Relaxed structures from a DFT study of interstitial H near the interface of amorphous Al2O3 on amorphous InGa3Zn2O8

They can include metastable forms and reference structures, such as a clean host or a free molecule. Learned potentials proposed many of the starting structures, and made any amorphous part.

A periodic cell (Al52Ga30HIn10O158Zn20, charge +1), relaxed in r2SCAN:
271
Lattice="11 0 0 0 11 0 0 0 25.3497" pbc="T T T"
O 7.856 9.361 0.21
Ga 8.319 3.919 0.285
O 0.281 9.9 0.29
In 2.513 3.885 0.428
O 5.571 7.173 0.648
Zn 7.522 0.3 0.653
Zn 3.604 0.662 0.7
Ga 9.576 9.089 0.935
Ga 5.528 5.229 0.957
Ga 3.428 7.329 1.02
O 8.938 5.489 1.118
O 5.809 3.196 1.193
O 3.671 5.453 1.158
O 1.51 7.723 1.211
In 10.985 6.189 1.269
O 8.99 2.836 1.624
O 3.001 2.282 1.678
Zn 10.935 2.865 1.719
O 3.29 10.077 1.727
O 0.362 0.986 1.777
Zn 1.435 9.696 1.919
O 8.978 10.553 2.119
O 6.267 0.351 2.16
O 0.783 4.466 2.332
O 9.857 7.791 2.332
Ga 6.039 2.093 2.611
O 6.003 5.521 2.786
Zn 8.289 6.398 2.759
O 3.936 7.801 2.786
O 7.243 8.004 3.056
Ga 10.272 0.37 3.167
Zn 8.714 3.652 3.316
Ga 5.622 7.29 3.364
Ga 2.826 2.011 3.462
Ga 3.852 9.855 3.452
In 7.285 10.018 3.451
O 0.37 9.829 3.607
O 7.275 2.443 3.939
O 4.651 2.543 3.858
Zn 4.773 4.578 3.897
O 0.943 6.718 3.874
Ga 10.7 8.069 3.968
O 2.865 0.339 4.124
Ga 1.27 4.813 4.084
O 10.003 1.875 4.269
O 8.719 5.248 4.296
Zn 2.786 7.138 4.33
O 5.424 9.758 4.391
O 1.757 2.949 4.581
O 3.111 5.217 4.675
O 8.672 10.684 4.906
O 2.957 8.912 5.039
Zn 1.605 10.346 5.131
Ga 8.31 1.521 5.213
O 5.178 7.224 5.184
Ga 5.496 2.454 5.558
O 5.91 4.267 5.608
O 10.031 8.002 5.646
O 0.525 4.702 5.83
Zn 10.709 2.908 5.867
Ga 4.624 8.858 5.983
O 6.657 1.145 6.115
In 7.814 5.004 6.209
Zn 4.806 5.846 6.411
O 8.757 2.876 6.489
In 2.444 3.862 6.537
Zn 10.757 6.332 6.6
O 4.056 2.442 6.733
In 9.126 9.583 6.688
O 0.558 10.301 6.692
O 4.539 10.455 6.995
O 7.093 9.169 7.206
O 0.96 2.457 7.438
Ga 6.316 10.817 7.396
O 9.192 5.752 7.487
O 1.341 7.063 7.48
O 3.642 5.094 7.748
O 6.32 6.009 7.65
Zn 1.515 0.589 7.763
O 4.222 8.057 7.792
Ga 0.859 8.755 7.776
O 8.854 0.266 8.066
Ga 4.449 1.931 8.448
In 8.041 2.228 8.467
O 10.119 8.882 8.485
O 6.131 1.18 8.701
Zn 2.906 6.718 8.69
Ga 3.866 9.797 8.679
In 6.189 7.828 8.771
O 3.151 0.753 8.901
O 2.032 9.547 8.904
Ga 5.466 4.835 8.951
O 7.142 4.003 9.103
Ga 0.38 2.745 9.211
Zn 8.793 5.136 9.251
O 9.657 3.229 9.51
O 5.5 9.716 9.625
O 0.256 0.882 9.709
O 4.518 3.303 9.666
O 1.64 3.964 9.798
Ga 9.6 10.931 9.768
Ga 9.512 7.916 9.919
O 4.881 6.308 9.963
O 7.789 7.323 9.985
O 10.099 6.246 10.347
Zn 1.913 0.063 10.369
Zn 6.309 0.251 10.565
O 8.219 1.003 10.555
O 2.175 6.948 10.628
Ga 3.096 3.356 10.818
O 9.798 9.482 10.992
In 0.793 5.432 11.142
O 3.01 9.834 11.322
O 2.463 1.771 11.532
In 9.14 2.607 11.632
Zn 7.827 6.311 11.72
Ga 4.415 6.382 11.751
Ga 2.213 8.325 11.898
O 10.995 3.557 11.958
O 3.524 4.687 12.043
O 5.333 1.052 12.054
O 8.221 4.476 12.14
O 6.067 6.873 12.435
Zn 3.693 0.191 12.521
O 10.31 1.109 12.804
Ga 1.095 1.565 12.807
Ga 9.854 9.1 12.835
O 3.503 7.5 12.985
O 8.505 7.826 12.975
O 0.645 8.348 12.987
O 0.678 5.663 13.27
Ga 6.187 1.915 13.392
O 1.987 0.079 13.513
Ga 6.74 8.215 13.536
O 8.039 2.141 13.61
O 5.995 3.715 13.674
Al 0.087 4.078 13.668
O 6.55 10.012 13.736
Al 7.84 4.118 13.83
Zn 4.111 4.163 13.771
O 1.308 2.867 14.059
Al 0.726 7.076 14.264
O 9.726 10.04 14.413
Ga 9.473 0.967 14.54
O 9.574 4.084 14.571
O 7.505 5.623 14.812
Al 3.757 7.524 14.813
O 4.218 5.732 15.024
O 5.531 1.373 15.107
O 5.787 7.655 15.13
O 3.411 9.323 15.113
Al 2.036 10.491 15.15
Al 6.5 10.849 15.236
O 2.107 6.827 15.282
O 10.348 7.314 15.306
O 3.312 3.448 15.513
Al 5.884 5.808 15.64
Al 8.796 6.527 15.724
Al 1.487 2.531 15.831
O 8.089 0.379 15.861
O 10.557 1.924 15.872
Al 2.566 5.154 15.883
Al 9.979 9.023 15.922
O 2.321 0.977 16.041
O 0.704 9.676 16.045
O 0.867 4.301 16.091
O 8.295 8.249 16.12
Al 4.812 2.703 16.18
Al 9.925 3.641 16.358
O 5.847 4.131 16.492
O 5.794 9.893 16.565
Al 6.627 8.229 16.784
Al 4.107 9.379 16.759
O 8.204 2.94 16.852
O 9.067 5.235 16.934
O 4.133 7.675 17.059
O 6.736 6.38 17.192
Al 7.392 4.448 17.333
Al 8.171 1.296 17.365
H 6.205 0.127 17.578
O 2.702 5.326 17.625
O 4.374 1.926 17.677
O 2.944 10.221 17.65
O 1.624 2.556 17.8
Al 1.188 9.634 17.785
Al 2.733 1.037 17.924
O 10.27 9.137 18.135
O 6.641 0.788 18.168
O 10.391 3.49 18.206
Al 2.942 6.995 18.168
Al 1.255 4.367 18.252
O 1.484 7.978 18.261
O 9.454 0.855 18.472
O 6.895 8.512 18.526
O 0.967 0.223 18.596
Al 0.018 1.838 18.556
O 0.207 5.769 18.576
Al 9.562 5.079 18.936
Al 7.316 6.789 18.962
Al 10.822 7.459 18.978
O 7.587 4.762 19.072
O 9.061 6.874 19.109
Al 5.169 1.571 19.261
Al 9.543 10.289 19.352
O 4.678 9.253 19.642
O 3.434 0.941 19.696
O 3.508 6.76 19.806
Al 6.408 9.723 19.786
O 1.923 4.237 20.046
O 6.02 6.393 20.122
O 6.08 2.832 20.183
O 0.521 1.896 20.273
O 8.074 10.155 20.259
Al 1.055 0.157 20.488
O 5.782 0.375 20.51
Al 6.222 4.634 20.535
Al 4.886 7.73 20.64
O 2.139 9.723 20.599
O 9.875 4.729 20.662
O 0.242 7.489 20.712
Al 3.804 10.438 20.659
Al 2.989 5.439 20.82
O 10.513 10.337 20.799
Al 1.377 3.03 21.238
O 4.435 4.547 21.358
O 6.387 8.689 21.364
Al 0.12 5.816 21.547
Al 6.702 1.665 21.552
Al 1.784 8.142 21.556
O 1.874 6.226 21.942
O 3.655 8.203 21.909
Al 7.748 9.634 21.948
O 8.372 2.355 21.961
O 7.279 4.861 22.026
Al 8.961 4.212 22.098
O 1.095 0.409 22.285
O 2.751 2.455 22.262
O 0.464 3.959 22.398
O 3.985 10.935 22.458
Al 10.719 10.208 22.621
Al 4.218 3.365 22.658
O 7.068 0.113 22.754
O 5.703 2.425 22.844
O 9.854 5.965 22.826
O 9.198 9.071 22.775
Al 2.564 0.83 23.051
O 0.894 8.833 23.059
O 5.09 6.394 23.302
Al 6.654 5.76 23.423
Al 4.261 7.881 23.504
Al 5.43 10.805 23.513
Al 8.79 1.758 23.591
Al 9.336 7.456 23.568
O 10.072 0.559 23.925
O 9.331 3.599 23.947
O 7.641 7.129 23.991
Al 0.105 3.981 24.084
O 5.478 9.116 24.062
O 4.113 3.486 24.422
O 2.171 0.554 24.71
O 2.95 8.003 24.656
Al 5.755 2.575 24.759
O 6.703 4.603 24.817
Al 1.124 8.392 24.804
O 5.173 0.841 24.913
O 7.574 1.933 24.878
O 0.964 5.188 25.004
O 10.34 7.699 25.006
Al 6.647 8.194 25.046
O 0.6 2.62 25.109
Al 0.474 0.76 25.267

A periodic cell (Al52Ga30HIn10O158Zn20, charge +1), relaxed in r2SCAN:
271
Lattice="11 0 0 0 11 0 0 0 25.3497" pbc="T T T"
Ga 8.357 3.906 0.227
O 7.871 9.385 0.22
O 0.289 9.907 0.276
In 2.498 3.902 0.447
Zn 7.577 0.344 0.717
Zn 3.617 0.678 0.693
O 5.585 7.184 0.68
Ga 9.588 9.095 0.927
Ga 5.533 5.231 0.967
Ga 3.442 7.338 1.004
O 8.943 5.466 1.147
O 5.791 3.2 1.208
O 3.676 5.465 1.168
O 1.518 7.725 1.198
In 10.981 6.19 1.258
O 8.968 2.823 1.613
O 2.997 2.29 1.68
Zn 10.91 2.869 1.7
O 3.297 10.096 1.724
O 0.363 0.991 1.765
Zn 1.445 9.703 1.901
O 8.984 10.56 2.131
O 6.267 0.354 2.17
O 0.789 4.457 2.32
O 9.859 7.798 2.325
Ga 6.029 2.095 2.618
O 6.002 5.516 2.797
Zn 8.292 6.409 2.754
O 3.933 7.815 2.781
O 7.242 8.005 3.068
Ga 10.289 0.376 3.159
Zn 8.673 3.685 3.274
Ga 5.617 7.288 3.351
Ga 3.849 9.858 3.449
Ga 2.816 2.006 3.458
In 7.279 10.016 3.461
O 0.375 9.828 3.596
O 4.641 2.539 3.864
O 7.27 2.451 3.94
Zn 4.761 4.574 3.892
O 0.936 6.712 3.863
Ga 10.701 8.071 3.959
O 2.858 0.337 4.128
Ga 1.263 4.808 4.075
O 10.008 1.857 4.276
O 8.712 5.251 4.297
Zn 2.78 7.136 4.31
O 5.415 9.768 4.399
O 1.75 2.945 4.58
O 3.102 5.215 4.672
O 8.65 10.681 4.922
O 2.946 8.906 5.036
Zn 1.597 10.34 5.127
Ga 8.31 1.526 5.203
O 5.17 7.225 5.173
Ga 5.486 2.455 5.56
O 5.897 4.265 5.61
O 10.032 8.001 5.638
O 0.518 4.698 5.823
Zn 10.706 2.903 5.853
Ga 4.61 8.851 5.976
O 6.656 1.158 6.123
In 7.805 4.998 6.203
Zn 4.795 5.847 6.399
O 8.755 2.876 6.487
In 2.436 3.854 6.528
Zn 10.744 6.325 6.586
O 4.045 2.429 6.734
In 9.116 9.574 6.684
O 0.552 10.293 6.691
O 4.527 10.447 6.997
O 7.084 9.163 7.212
O 0.95 2.447 7.433
Ga 6.307 10.812 7.377
O 9.181 5.754 7.486
O 1.327 7.049 7.477
O 6.308 6.004 7.644
O 3.637 5.082 7.74
Zn 1.516 0.583 7.75
O 4.207 8.045 7.783
Ga 0.851 8.744 7.769
O 8.848 0.257 8.063
Ga 4.439 1.911 8.446
In 8.025 2.212 8.452
O 10.109 8.868 8.481
O 6.118 1.154 8.705
Zn 2.89 6.704 8.683
Ga 3.854 9.781 8.676
In 6.174 7.818 8.766
O 3.135 0.74 8.902
Ga 5.439 4.822 8.927
O 2.022 9.53 8.904
O 7.117 3.986 9.082
Ga 0.359 2.727 9.2
Zn 8.771 5.11 9.236
O 9.636 3.209 9.512
O 5.471 9.687 9.644
O 0.238 0.87 9.715
O 4.501 3.286 9.661
O 1.616 3.945 9.798
Ga 9.589 10.909 9.761
O 4.846 6.291 9.946
Ga 9.495 7.894 9.905
O 7.77 7.32 9.985
Zn 1.892 0.045 10.363
O 10.049 6.218 10.374
Zn 6.294 0.224 10.56
O 8.206 0.97 10.561
O 2.115 6.931 10.607
Ga 3.078 3.338 10.808
O 9.796 9.459 10.984
In 0.76 5.406 11.139
O 2.979 9.817 11.327
O 2.451 1.756 11.538
In 9.131 2.564 11.635
Ga 4.429 6.35 11.74
Zn 7.852 6.275 11.71
Ga 2.192 8.295 11.876
O 10.98 3.525 11.965
O 3.518 4.666 12.035
O 5.324 1.008 12.064
O 8.207 4.428 12.146
O 6.081 6.859 12.397
Zn 3.668 0.175 12.517
O 10.297 1.091 12.833
Ga 1.079 1.556 12.812
Ga 9.851 9.081 12.821
O 3.498 7.47 12.951
O 8.511 7.797 12.97
O 0.639 8.328 12.993
O 0.643 5.639 13.273
Ga 6.181 1.844 13.416
O 1.97 0.071 13.52
Ga 6.742 8.214 13.491
O 8.027 2.1 13.643
O 5.973 3.656 13.686
Al 0.066 4.05 13.672
Zn 4.082 4.106 13.756
Al 7.823 4.061 13.829
O 6.578 9.999 13.786
O 1.304 2.86 14.067
Al 0.722 7.053 14.262
O 9.7 10.01 14.404
Ga 9.456 0.937 14.579
O 9.561 4.042 14.593
O 7.498 5.577 14.796
Al 3.752 7.494 14.764
O 4.199 5.691 15.008
O 5.759 7.578 15.049
O 5.535 1.325 15.132
O 3.378 9.282 15.111
Al 2.017 10.472 15.151
O 2.11 6.806 15.271
O 10.346 7.284 15.313
Al 6.509 10.812 15.319
O 3.311 3.416 15.512
Al 5.873 5.734 15.598
Al 8.803 6.465 15.696
Al 1.491 2.512 15.839
O 8.105 0.323 15.932
O 10.573 1.899 15.88
Al 2.573 5.134 15.885
Al 9.953 8.996 15.896
O 2.327 0.954 16.049
O 0.887 4.282 16.126
O 8.27 8.18 16.113
O 0.671 9.672 16.053
Al 4.811 2.666 16.163
Al 9.895 3.566 16.379
O 5.853 4.091 16.471
O 5.784 9.773 16.532
Al 6.537 8.142 16.653
Al 4.099 9.371 16.745
O 8.174 2.84 16.92
O 9.024 5.171 16.92
O 4.192 7.676 17.09
O 6.67 6.368 17.182
Al 7.382 4.356 17.334
Al 8.058 1.194 17.481
O 2.723 5.335 17.627
O 4.39 1.939 17.676
O 2.939 10.202 17.654
O 1.636 2.534 17.816
Al 1.19 9.631 17.782
Al 2.766 1.026 17.931
O 10.389 3.47 18.211
Al 1.27 4.364 18.231
Al 2.968 7.004 18.171
O 1.48 7.965 18.223
O 10.223 9.121 18.159
O 6.626 0.614 18.347
H 8.04 8.64 18.345
O 9.454 0.859 18.509
O 0.196 5.753 18.549
O 7.075 8.541 18.45
O 0.95 0.198 18.619
Al 0.027 1.828 18.571
Al 9.575 5.045 18.941
Al 7.314 6.642 18.92
Al 10.831 7.441 18.957
O 7.577 4.76 19.056
O 9.045 6.862 19.053
Al 5.211 1.567 19.232
Al 9.616 10.326 19.39
Al 6.466 10.155 19.501
O 4.858 9.347 19.62
O 3.495 0.904 19.687
O 3.543 6.84 19.813
O 1.939 4.281 20.039
O 6.042 2.916 20.142
O 6.028 6.433 20.087
O 8.095 10.08 20.215
O 0.567 1.905 20.283
Al 1.096 0.166 20.512
O 5.83 0.483 20.646
Al 6.171 4.688 20.571
O 2.175 9.724 20.572
O 9.862 4.724 20.671
O 0.261 7.494 20.675
Al 5.002 7.835 20.663
Al 3.849 10.416 20.694
Al 3.004 5.503 20.806
O 10.544 10.357 20.834
Al 1.398 3.07 21.237
O 4.43 4.601 21.378
Al 6.671 1.84 21.509
Al 0.131 5.832 21.549
Al 1.808 8.154 21.541
O 6.376 8.636 21.549
O 1.896 6.276 21.937
O 3.697 8.283 21.886
Al 7.74 9.592 21.91
O 8.347 2.371 21.969
O 7.26 4.893 22.029
Al 8.953 4.237 22.146
O 1.138 0.394 22.302
O 2.768 2.473 22.253
O 0.505 4.016 22.396
O 4.021 10.953 22.479
Al 10.739 10.195 22.639
Al 4.202 3.416 22.681
O 9.206 9.067 22.747
O 7.214 0.129 22.846
O 5.705 2.492 22.849
O 9.851 6.035 22.773
O 0.913 8.825 23.047
Al 2.598 0.851 23.065
O 5.083 6.418 23.335
Al 6.649 5.784 23.449
Al 8.558 1.407 23.475
Al 4.29 7.933 23.491
Al 5.479 10.824 23.527
Al 9.327 7.477 23.567
O 10.048 0.504 23.889
O 9.323 3.756 23.939
O 7.65 7.127 24.044
Al 0.09 3.984 24.077
O 5.478 9.157 24.127
O 4.096 3.51 24.438
O 2.965 8.019 24.641
O 2.175 0.579 24.717
Al 5.758 2.619 24.775
O 6.683 4.593 24.823
Al 1.137 8.387 24.793
O 5.176 0.886 24.897
O 7.585 1.939 24.87
O 0.966 5.188 25.001
O 10.346 7.707 25.001
O 0.567 2.616 25.093
Al 6.656 8.214 25.076
Al 0.466 0.769 25.248

A periodic cell (Al52Ga30HIn10O158Zn20, charge -1), relaxed in r2SCAN:
271
Lattice="11 0 0 0 11 0 0 0 25.3497" pbc="T T T"
Ga 8.352 3.894 0.233
O 7.853 9.361 0.234
O 0.271 9.89 0.286
In 2.502 3.888 0.433
Zn 7.553 0.317 0.72
Zn 3.589 0.669 0.688
O 5.606 7.182 0.758
Ga 9.572 9.077 0.935
Ga 5.531 5.227 0.969
Ga 3.412 7.327 1.019
O 5.766 3.183 1.209
O 3.67 5.456 1.16
O 8.927 5.454 1.169
O 1.493 7.713 1.209
In 10.963 6.175 1.266
O 8.969 2.812 1.613
O 2.971 2.282 1.686
Zn 10.917 2.849 1.708
O 3.276 10.091 1.73
O 0.34 0.966 1.769
Zn 1.422 9.705 1.91
O 8.97 10.543 2.138
O 6.263 0.345 2.188
O 0.76 4.451 2.343
O 9.851 7.787 2.338
Ga 6.03 2.091 2.622
O 5.989 5.5 2.812
Zn 8.284 6.399 2.779
O 3.904 7.806 2.792
O 7.241 7.99 3.121
Ga 10.268 0.361 3.18
Zn 8.696 3.673 3.28
Ga 5.6 7.282 3.336
Ga 2.813 2.008 3.471
Ga 3.827 9.847 3.455
In 7.274 10.007 3.484
O 0.371 9.822 3.612
O 4.641 2.532 3.871
O 7.277 2.453 3.934
Zn 4.76 4.566 3.919
O 0.939 6.71 3.882
Ga 10.699 8.063 3.972
O 2.846 0.335 4.129
Ga 1.253 4.801 4.094
O 10.009 1.867 4.278
O 8.716 5.237 4.308
Zn 2.781 7.129 4.357
O 5.401 9.751 4.39
O 1.744 2.939 4.594
O 3.094 5.202 4.676
O 8.684 10.684 4.905
O 2.936 8.914 5.051
Ga 8.307 1.523 5.205
O 5.131 7.219 5.17
Zn 1.592 10.357 5.156
Ga 5.492 2.441 5.569
O 5.912 4.254 5.624
O 10.01 7.99 5.639
O 0.515 4.695 5.842
Zn 10.716 2.887 5.89
Ga 4.608 8.858 5.988
O 6.647 1.111 6.078
In 7.819 4.991 6.223
Zn 4.811 5.842 6.414
O 8.753 2.865 6.489
In 2.429 3.858 6.561
Zn 10.754 6.337 6.614
O 4.051 2.448 6.735
In 9.148 9.593 6.697
O 0.528 10.294 6.699
O 4.535 10.459 6.987
O 7.107 9.177 7.193
Ga 6.31 10.814 7.414
O 0.967 2.445 7.463
O 9.202 5.725 7.496
O 1.358 7.074 7.456
O 6.319 6.023 7.648
O 3.631 5.111 7.738
O 4.222 8.072 7.814
Ga 0.862 8.753 7.796
Zn 1.467 0.55 7.868
O 8.894 0.276 8.073
Ga 4.462 1.963 8.453
In 8.08 2.243 8.48
O 10.117 8.847 8.476
O 6.157 1.23 8.664
Zn 2.906 6.715 8.698
Ga 3.867 9.823 8.688
In 6.201 7.848 8.775
O 3.197 0.766 8.923
O 2.022 9.609 8.891
Ga 5.494 4.858 8.973
O 7.163 4.021 9.101
Ga 0.411 2.757 9.255
Zn 8.799 5.171 9.29
O 9.68 3.241 9.514
O 5.55 9.782 9.565
O 0.311 0.88 9.712
O 4.519 3.343 9.653
O 1.663 4.004 9.786
Ga 9.641 10.961 9.779
O 4.9 6.325 9.979
O 7.803 7.302 9.959
Ga 9.514 7.939 9.953
O 10.129 6.272 10.338
Zn 2.063 0.161 10.481
O 8.245 1.023 10.548
Zn 6.278 0.354 10.552
O 2.164 6.961 10.601
Ga 3.113 3.371 10.833
O 9.858 9.514 10.982
In 0.799 5.437 11.15
O 3.103 9.791 11.301
O 2.367 1.843 11.501
In 9.141 2.62 11.653
Ga 4.449 6.407 11.783
Zn 7.797 6.38 11.784
O 5.26 1.246 11.919
O 10.959 3.597 11.946
Ga 2.227 8.32 11.881
O 3.547 4.709 12.042
O 8.216 4.527 12.132
O 6.058 7.011 12.438
Zn 4.042 10.743 12.736
Ga 9.886 9.111 12.836
O 10.342 1.122 12.857
Ga 1.168 1.481 12.871
O 8.461 7.95 12.855
O 3.465 7.47 13.01
O 0.661 8.322 12.966
Ga 6.131 1.964 13.332
O 0.721 5.619 13.278
O 2.087 0.004 13.495
O 8.008 2.155 13.541
O 5.704 10.12 13.518
Ga 6.673 8.424 13.562
O 5.988 3.768 13.671
Al 0.082 4.043 13.665
Al 7.835 4.123 13.813
Zn 4.088 4.161 13.777
O 1.3 2.838 14.074
Al 0.77 7.045 14.242
O 9.794 10.032 14.432
Ga 9.459 0.959 14.578
O 9.572 4.03 14.584
H 7.488 9.414 14.627
O 7.541 5.623 14.801
Al 3.767 7.493 14.859
O 5.517 1.387 15.042
O 4.218 5.701 15.044
O 5.768 7.606 15.118
O 3.373 9.273 15.138
Al 6.412 10.752 15.104
O 10.364 7.265 15.238
Al 2.038 10.457 15.154
O 2.108 6.79 15.305
O 3.31 3.425 15.511
Al 5.908 5.797 15.623
Al 8.834 6.472 15.745
O 8.007 0.425 15.78
O 10.565 1.898 15.905
Al 1.487 2.515 15.851
Al 2.576 5.127 15.907
Al 10.021 8.963 15.91
O 2.308 0.948 16.042
Al 4.835 2.685 16.14
O 0.88 4.276 16.129
O 0.721 9.632 16.068
O 8.412 8.155 16.242
Al 9.886 3.568 16.394
O 5.864 4.119 16.473
O 5.773 9.831 16.475
Al 6.675 8.251 16.696
Al 4.122 9.36 16.762
O 8.168 2.868 16.938
O 9.065 5.171 16.944
O 4.109 7.651 17.05
O 6.75 6.372 17.18
Al 8.024 1.186 17.394
Al 7.383 4.413 17.359
O 4.397 1.938 17.644
O 2.71 5.302 17.651
O 2.964 10.203 17.671
O 1.63 2.525 17.813
Al 1.21 9.609 17.808
Al 2.767 1.027 17.922
O 10.389 3.454 18.229
Al 1.247 4.34 18.247
Al 2.96 6.974 18.18
O 10.309 9.104 18.174
O 6.625 0.62 18.323
O 1.499 7.946 18.267
O 9.427 0.783 18.434
O 6.916 8.564 18.443
Al 10.997 1.79 18.545
O 0.975 0.2 18.611
O 0.194 5.739 18.59
Al 7.33 6.86 18.908
Al 9.546 5.056 18.969
Al 10.834 7.439 18.978
O 7.597 4.764 19.086
O 9.069 6.865 19.119
Al 5.23 1.564 19.197
Al 6.467 10.081 19.367
Al 9.534 10.242 19.352
O 3.5 0.946 19.672
O 4.826 9.358 19.686
O 3.549 6.812 19.817
O 6.038 2.924 20.128
O 1.939 4.253 20.053
O 6.055 6.454 20.084
O 8.036 10.055 20.238
O 0.529 1.886 20.273
Al 1.055 0.146 20.495
Al 6.239 4.713 20.51
O 5.816 0.476 20.625
O 2.188 9.746 20.608
O 9.867 4.697 20.695
O 0.274 7.492 20.701
Al 4.993 7.83 20.664
Al 3.865 10.483 20.682
Al 3.009 5.48 20.813
O 10.502 10.334 20.798
Al 1.377 3.042 21.23
O 4.448 4.606 21.392
Al 6.644 1.838 21.477
Al 0.13 5.821 21.548
Al 1.818 8.142 21.548
O 6.329 8.55 21.676
O 1.888 6.237 21.946
O 3.671 8.204 21.914
Al 7.685 9.552 21.904
O 8.323 2.339 21.986
O 7.261 4.88 22.037
O 2.757 2.445 22.246
Al 8.947 4.211 22.156
O 1.088 0.388 22.297
O 0.498 3.974 22.412
O 4.002 10.936 22.493
Al 10.703 10.167 22.608
Al 4.199 3.394 22.66
O 9.176 9.045 22.738
O 5.696 2.463 22.849
O 9.864 6.028 22.786
O 7.185 0.077 22.877
Al 2.561 0.826 23.052
O 0.896 8.818 23.054
Al 8.506 1.339 23.469
Al 6.641 5.762 23.453
O 5.065 6.379 23.474
Al 4.279 7.904 23.508
Al 5.455 10.793 23.541
Al 9.314 7.463 23.565
O 10.014 0.47 23.894
O 9.311 3.769 23.953
Al 0.077 3.967 24.083
O 7.646 7.098 24.066
O 5.436 9.14 24.185
O 4.084 3.481 24.426
O 2.147 0.561 24.711
O 2.946 8.007 24.659
Al 5.746 2.598 24.771
O 6.681 4.57 24.835
Al 1.118 8.379 24.797
O 5.161 0.866 24.91
O 7.571 1.912 24.875
O 0.956 5.165 25.018
O 10.328 7.694 25.008
O 0.545 2.595 25.1
Al 6.639 8.185 25.086
Al 0.433 0.748 25.241
